Relaxed crystal structures

UOI4 (I4/m), relaxed in r2SCAN+rVV10:
{"group": "I4/m", "cell": {"a": 10.356, "c": 4.105}, "sites": [["U", "2a", 0, 0, 0], ["O", "2b", 0, 0, 0.5], ["I", "8h", 0.0738, 0.267, 0]]}

Sr2OI3 (I4/m), relaxed in r2SCAN+rVV10:
{"group": "I4/m", "cell": {"a": 11.448, "c": 6.443}, "sites": [["O", "4d", 0, 0.5, 0.25], ["Sr", "8h", 0.3719, 0.0809, 0.5], ["I", "8h", 0.2816, 0.1583, 0], ["I", "4e", 0, 0, 0.2819]]}

Sr2OI3 (C2/m), relaxed in r2SCAN+rVV10:
{"group": "I2/m", "cell": {"a": 9.878, "b": 6.254, "c": 13.583, "beta": 92.05}, "sites": [["O", "4h", 0.5, 0.2531, 0], ["Sr", "4i", 0.1196, 0.5, 0.4105], ["Sr", "4i", 0.3671, 0.5, 0.9062], ["I", "4i", 0.1328, 0, 0.2693], ["I", "4i", 0.2376, 0, 0.8511], ["I", "4i", 0.1107, 0.5, 0.0721]]}

Ba7O4I6 (C2/m), relaxed in r2SCAN+rVV10:
{"group": "C2/m", "cell": {"a": 19.067, "b": 4.561, "c": 16.43, "beta": 121.55}, "sites": [["Ba", "4i", 0.3007, 0, 0.1151], ["Ba", "4i", 0.3786, 0, 0.9217], ["Ba", "4i", 0.2994, 0.5, 0.685], ["Ba", "2d", 0.5, 0, 0.5], ["O", "4i", 0.2696, 0, 0.9459], ["O", "4i", 0.3135, 0.5, 0.8298], ["I", "4i", 0.1368, 0, 0.6605], ["I", "4i", 0.5209, 0.5, 0.8644], ["I", "4i", 0.3685, 0, 0.5777]]}

Ba7O4I6 (P-1), relaxed in r2SCAN+rVV10:
{"group": "P-1", "cell": {"a": 10.616, "b": 6.407, "c": 10.386, "alpha": 108.55, "beta": 107.08, "gamma": 71.19}, "sites": [["Ba", "2i", 0.3024, 0.5704, -0.0286], ["Ba", "2i", 0.1375, 0.0405, 0.7362], ["Ba", "2i", 0.0837, 0.2619, 0.1124], ["Ba", "1f", 0.5, 0, 0.5], ["O", "2i", 0.128, 0.8906, 0.9185], ["O", "2i", 0.1267, 0.3887, 0.9187], ["I", "2i", 0.4861, 0.0982, 0.1927], ["I", "2i", 0.2264, 0.4266, 0.5935], ["I", "2i", 0.2225, 0.7848, 0.3129]]}

Ba5O3I4 (Imm2), relaxed in r2SCAN+rVV10:
{"group": "Imm2", "cell": {"a": 4.363, "b": 12.479, "c": 14.838}, "sites": [["Ba", "2a", 0, 0, 0], ["Ba", "4d", 0, 0.3246, 0.3365], ["Ba", "4d", 0, 0.3331, 0.0342], ["O", "2b", 0, 0.5, 0.409], ["O", "4d", 0, 0.2016, 0.9278], ["I", "2a", 0, 0, 0.4012], ["I", "2a", 0, 0, 0.6866], ["I", "4d", 0, 0.3288, 0.6597]]}

Ba7O4I6 (C2/m), relaxed in r2SCAN+rVV10:
{"group": "C2/m", "cell": {"a": 15.425, "b": 4.349, "c": 17.334, "beta": 93.21}, "sites": [["Ba", "4i", 0.3422, 0, 0.9604], ["Ba", "4i", 0.275, 0, 0.2022], ["Ba", "4i", 0.0592, 0.5, 0.2628], ["Ba", "2d", 0, 0.5, 0.5], ["O", "4i", 0.2381, 0, 0.0678], ["O", "4i", 0.1838, 0.5, 0.2008], ["I", "4i", 0.962, 0, 0.1206], ["I", "4i", 0.896, 0, 0.3589], ["I", "4i", 0.1531, 0, 0.4086]]}

Ra7O4I6 (C2/m), relaxed in r2SCAN+rVV10:
{"group": "C2/m", "cell": {"a": 15.802, "b": 4.446, "c": 17.782, "beta": 93.12}, "sites": [["Ra", "4i", 0.3447, 0, 0.9611], ["Ra", "4i", 0.2766, 0, 0.2028], ["Ra", "4i", 0.0576, 0.5, 0.2633], ["Ra", "2d", 0, 0.5, 0.5], ["O", "4i", 0.2381, 0, 0.0674], ["O", "4i", 0.184, 0.5, 0.2], ["I", "4i", 0.9617, 0, 0.122], ["I", "4i", 0.896, 0, 0.3606], ["I", "4i", 0.1523, 0, 0.4076]]}

Ra2OI2 (Cm), relaxed in r2SCAN+rVV10:
{"group": "Cm", "cell": {"a": 15.386, "b": 4.457, "c": 17.297, "beta": 107}, "sites": [["Ra", "2a", 0, 0, 0], ["Ra", "2a", 0.8272, 0.5, 0.8281], ["Ra", "2a", 0.8361, 0.5, 0.0926], ["Ra", "2a", 0.0275, 0, 0.755], ["Ra", "2a", 0.0545, 0, 0.2586], ["Ra", "2a", 0.0254, 0, 0.5003], ["O", "2a", 0.9045, 0.5, 0.9761], ["O", "2a", 0.9228, 0, 0.8319], ["O", "2a", 0.9342, 0, 0.1319], ["I", "2a", 0.1662, 0.5, 0.9119], ["I", "2a", 0.1666, 0.5, 0.1582], ["I", "2a", 0.1679, 0.5, 0.6617], ["I", "2a", 0.1733, 0.5, 0.4285], ["I", "2a", 0.8933, 0.5, 0.5991], ["I", "2a", 0.8996, 0.5, 0.3364]]}

Ba7O4I6 (C2/m), relaxed in r2SCAN+rVV10:
{"group": "C2/m", "cell": {"a": 15.743, "b": 4.449, "c": 18.948, "beta": 113.73}, "sites": [["Ba", "4i", 0.3247, 0, 0.9619], ["Ba", "4i", 0.3531, 0, 0.2006], ["Ba", "4i", 0.1644, 0.5, 0.2593], ["Ba", "2c", 0, 0, 0.5], ["O", "4i", 0.2632, 0, 0.0662], ["O", "4i", 0.2643, 0.5, 0.2002], ["I", "4i", 0.0133, 0, 0.1172], ["I", "4i", 0.045, 0, 0.3422], ["I", "4i", 0.3286, 0, 0.4015]]}

Ba7O4I6 (Cm), relaxed in r2SCAN+rVV10:
{"group": "Cm", "cell": {"a": 15.566, "b": 4.422, "c": 17.432, "beta": 99.67}, "sites": [["Ba", "2a", 0.3364, 0, 0.9608], ["Ba", "2a", 0.6634, 0, 0.0386], ["Ba", "2a", 0.2972, 0, 0.2032], ["Ba", "2a", 0.7013, 0, 0.7988], ["Ba", "2a", 0.0894, 0.5, 0.259], ["Ba", "2a", 0.9028, 0.5, 0.7342], ["Ba", "2a", 0.0814, 0.5, 0.4954], ["O", "2a", 0.2439, 0, 0.0684], ["O", "2a", 0.7557, 0, 0.9345], ["O", "2a", 0.2075, 0.5, 0.2007], ["O", "2a", 0.7905, 0.5, 0.8021], ["I", "2a", 0.9723, 0, 0.1221], ["I", "2a", 0.0223, 0, 0.8772], ["I", "2a", 0.9447, 0, 0.3707], ["I", "2a", 0.0542, 0, 0.6416], ["I", "2a", 0.2074, 0, 0.3992], ["I", "2a", 0.7838, 0, 0.6054]]}

Pb2OI2 (C2/m), relaxed in r2SCAN+rVV10:
{"group": "C2/m", "cell": {"a": 14.376, "b": 4.193, "c": 12.913, "beta": 127.91}, "sites": [["Pb", "4i", 0.3786, 0, 0.0576], ["Pb", "4i", 0.3728, 0.5, 0.311], ["O", "4i", 0.3228, 0.5, 0.1078], ["I", "4i", 0.1533, 0, 0.1793], ["I", "4i", 0.5784, 0, 0.4021]]}
